Relaxed point defects in AgGaSe2 (I-42d)

Each is one defect in a periodic cell, named by the atoms that it adds and removes. Nearby atoms may have rearranged, and its site needn't be the most stable one. Unless it was free, the lattice is the bulk crystal's, which may come from another functional.

One Se vacancy (Ag12Ga12Se23, charge +2), relaxed in r2SCAN:
47
Lattice="-9.0198 3.0066 -5.5038 -3.0066 9.0198 5.5038 3.0066 9.0198 -5.5038" pbc="T T T"
Ag -6.097 8.616 -8.144
Ga -2.669 11.449 -7.796
Ag -6.491 15.312 -7.831
Se -4.667 10.6 -6.956
Se -7.51 13.211 -6.856
Se -7.77 7.291 -6.665
Ga -5.639 6.617 -6.011
Ag -2.97 9.127 -5.555
Ag -8.932 15.08 -5.63
Ga -6.02 18.036 -5.51
Ga -5.963 12.029 -5.441
Se -4.572 13.493 -4.151
Se -4.625 7.542 -4.091
Se -1.215 10.496 -4.132
Se -7.309 10.582 -4.07
Se -7.267 16.5 -4.131
Se 1.359 7.345 -4.019
Ag -3.037 5.855 -2.759
Ga 0.016 8.922 -2.77
Ga -6.025 9.041 -2.756
Ag -9.095 12.06 -2.769
Ga -5.883 14.999 -2.814
Ag -2.952 11.922 -2.731
Ag -3.001 18.06 -2.714
Se -1.628 7.71 -1.479
Se -7.532 13.795 -1.476
Se -1.505 1.759 -1.398
Se -7.525 7.698 -1.4
Se -4.563 10.365 -1.359
Se -1.492 13.721 -1.429
Se -4.488 16.34 -1.358
Se -4.553 4.251 -1.298
Se -10.517 10.379 -1.343
Ag -0.475 17.739 -0.334
Ag -6.018 12.143 -0.053
Ag -5.986 6.101 0.019
Ag -0.074 6.326 0.049
Ga -3.021 9.063 -0.03
Ga -2.981 14.995 -0.012
Ga -2.932 3.044 0.073
Se -1.656 4.631 1.344
Se -7.657 10.547 1.308
Se -1.64 10.566 1.286
Se -4.313 7.576 1.377
Se -4.311 13.508 1.352
Ga -3.011 6.071 2.748
Ga -2.986 11.984 2.665

One Se vacancy (Ag12Ga12Se23), relaxed in r2SCAN:
47
Lattice="-9.0198 3.0066 -5.5038 -3.0066 9.0198 5.5038 3.0066 9.0198 -5.5038" pbc="T T T"
Ag -5.988 8.915 -7.888
Ag -6.452 15.377 -7.937
Se -4.469 11.02 -7.183
Se -7.57 13.329 -6.892
Se -7.383 7.008 -6.633
Ag -3.192 9.166 -5.766
Ag -8.825 8.958 -5.622
Ga -5.943 12.06 -5.598
Ag -8.986 15.081 -5.479
Ga -5.947 5.539 -5.071
Se -4.672 7.498 -4.204
Se -7.225 10.524 -4.201
Se -1.349 10.476 -4.222
Se -4.702 13.56 -4.144
Se -7.328 16.571 -4.054
Se 1.318 7.369 -3.971
Ga -5.986 3.479 -3.219
Ag -2.997 6.073 -2.751
Ga -5.96 8.987 -2.805
Ga -0.039 9.011 -2.793
Ag -8.928 12.004 -2.794
Ag -2.989 12.033 -2.804
Ga -6.034 15.004 -2.706
Ag -3.091 18.077 -2.68
Se -1.515 1.719 -1.355
Se -4.523 4.382 -1.434
Se -7.51 7.711 -1.393
Se -10.506 10.348 -1.401
Se -4.445 10.291 -1.423
Se -1.509 13.72 -1.386
Se -1.448 7.682 -1.339
Se -7.453 13.608 -1.314
Se -4.535 16.326 -1.309
Ag -0.424 17.694 -0.295
Ga -3.07 3.028 -0.04
Ag -5.978 6.031 0.031
Ga -9.014 9.037 0.021
Ga -2.969 9.011 0.001
Ag -5.871 11.957 0.026
Ga -3.022 14.985 0.051
Se -1.75 4.617 1.252
Se -4.356 7.593 1.405
Se -1.647 10.503 1.385
Se -7.725 10.582 1.354
Se -4.27 13.482 1.471
Ga -3.049 6.047 2.729
Ga -2.904 11.99 2.829

One Se vacancy (Ag12Ga12Se23, charge -2), relaxed in r2SCAN:
47
Lattice="-9.0198 3.0066 -5.5038 -3.0066 9.0198 5.5038 3.0066 9.0198 -5.5038" pbc="T T T"
Ag -6.023 9.25 -8.447
Ga -3.501 12.112 -8.253
Se -7.567 7.552 -7.094
Se -7.345 13.321 -7.038
Se -4.553 10.494 -6.656
Ag -8.918 14.903 -5.6
Ga -6.543 5.931 -5.484
Ga -6.084 11.921 -5.484
Ga -5.997 17.981 -5.507
Ag -2.915 8.825 -5.383
Ag -7.919 3.706 -5.297
Se 1.311 7.676 -4.342
Se -4.888 7.455 -4.199
Se -4.739 13.501 -4.17
Se -1.313 10.533 -4.108
Se -7.357 16.503 -4.148
Se -7.465 10.574 -4.014
Ag -7.871 5.309 -3.074
Ga -6.057 8.987 -2.792
Ga 0.033 9.012 -2.781
Ga -6.063 14.979 -2.752
Ag -3.162 6.088 -2.72
Ag -3.052 12.023 -2.748
Ga -0.02 15.051 -2.736
Ag -9.179 12.148 -2.525
Se -7.596 7.601 -1.508
Se -4.467 16.322 -1.471
Se -4.486 4.162 -1.423
Se -1.502 7.715 -1.372
Se -4.585 10.32 -1.362
Se -1.511 13.701 -1.353
Se -7.592 13.835 -1.297
Se -1.343 1.698 -1.229
Se -10.614 10.359 -1.21
Ag -5.974 5.926 -0.157
Ga -3.022 9.034 -0.004
Ag -6.187 11.98 0.004
Ga -3.027 15.039 0.009
Ga -2.951 3.056 0.052
Ag -0.057 5.929 0.084
Se -4.437 13.56 1.326
Se -4.358 7.52 1.368
Se -7.868 10.518 1.44
Se -1.742 10.586 1.358
Se -1.639 4.434 1.583
Ga -3.085 12.138 2.749
Ag -5.965 9.204 2.791

One Se vacancy (Ag12Ga12Se23, charge -1, atomic moments summing to 0.7 μB), relaxed in r2SCAN:
47
Lattice="-9.0198 3.0066 -5.5038 -3.0066 9.0198 5.5038 3.0066 9.0198 -5.5038" pbc="T T T"
Ag -6.059 9.173 -8.367
Ga -3.354 12.087 -8.305
Se -7.328 13.355 -7.077
Se -7.568 7.461 -6.992
Se -4.547 10.593 -6.738
Ag -8.923 14.904 -5.625
Ag -2.952 8.885 -5.451
Ga -6.092 11.976 -5.491
Ga -6.04 17.973 -5.504
Ga -6.413 5.945 -5.422
Ag -7.917 3.715 -5.294
Se 1.334 7.634 -4.3
Se -4.866 7.498 -4.191
Se -1.326 10.53 -4.128
Se -7.461 10.585 -4.051
Se -4.762 13.522 -4.137
Se -7.388 16.496 -4.13
Ag -7.881 5.28 -3.066
Ga -6.08 9.019 -2.779
Ga 0.04 9.016 -2.8
Ag -3.052 12.028 -2.754
Ag -3.134 6.1 -2.739
Ga -6.09 15 -2.722
Ga -0.044 15.044 -2.75
Ag -9.19 12.116 -2.534
Se -7.626 7.619 -1.521
Se -4.509 4.207 -1.45
Se -1.494 7.73 -1.386
Se -4.582 10.327 -1.368
Se -1.522 13.7 -1.356
Se -4.487 16.32 -1.442
Se -7.616 13.789 -1.264
Se -1.33 1.677 -1.212
Se -10.638 10.356 -1.208
Ag -6.028 5.943 -0.156
Ga -2.969 3.038 0.037
Ga -3.027 9.028 -0.011
Ag -6.14 11.983 0.031
Ga -3.022 15.033 0.019
Ag -0.083 5.954 0.075
Se -4.373 7.513 1.348
Se -1.726 10.57 1.349
Se -7.84 10.5 1.432
Se -4.411 13.554 1.36
Se -1.662 4.436 1.545
Ga -3.068 12.092 2.748
Ag -5.944 9.167 2.807

One Se vacancy (Ag12Ga12Se23, charge +1, atomic moments summing to 0.7 μB), loosely relaxed in r2SCAN:
47
Lattice="-9.0198 3.0066 -5.5038 -3.0066 9.0198 5.5038 3.0066 9.0198 -5.5038" pbc="T T T"
Ag -6.093 8.616 -8.027
Ag -6.485 15.238 -7.867
Ga -2.358 10.966 -7.535
Se -4.776 10.729 -7.093
Se -7.576 13.231 -6.796
Se -7.796 7.21 -6.629
Ga -5.573 6.71 -6.088
Ag -3.027 9.18 -5.624
Ag -8.943 15.132 -5.581
Ag -9.022 9.309 -5.461
Ga -5.978 11.984 -5.466
Se -4.576 13.49 -4.208
Se -4.593 7.567 -4.114
Se -1.21 10.497 -4.126
Se -7.244 16.52 -4.108
Se 1.343 7.322 -3.994
Se -7.323 10.603 -4.007
Ga 0.01 8.941 -2.757
Ga -6.024 9.023 -2.759
Ag -2.971 11.926 -2.769
Ga -5.863 14.971 -2.836
Ag -3.073 5.859 -2.725
Ag -9.132 12.08 -2.697
Se -1.608 7.692 -1.455
Se -7.511 13.811 -1.477
Se -1.512 1.695 -1.358
Se -4.545 4.179 -1.359
Se -7.499 7.618 -1.436
Se -10.532 10.321 -1.356
Se -4.53 10.337 -1.38
Se -1.506 13.703 -1.436
Se -4.473 16.335 -1.388
Ag -0.377 17.753 -0.225
Ag -5.946 12.148 -0.076
Ag -5.877 6.045 -0.025
Ga -8.974 8.978 -0.045
Ga -3.017 9.04 -0.017
Ga -2.987 14.997 -0.026
Ga -2.951 3.08 0.056
Se -7.758 10.672 1.115
Se -1.658 4.637 1.349
Se -1.647 10.566 1.295
Se -4.35 7.61 1.411
Se -4.301 13.525 1.377
Ga -3.041 6.069 2.733
Ag -6.155 9.172 2.671
Ga -3.037 11.938 2.68
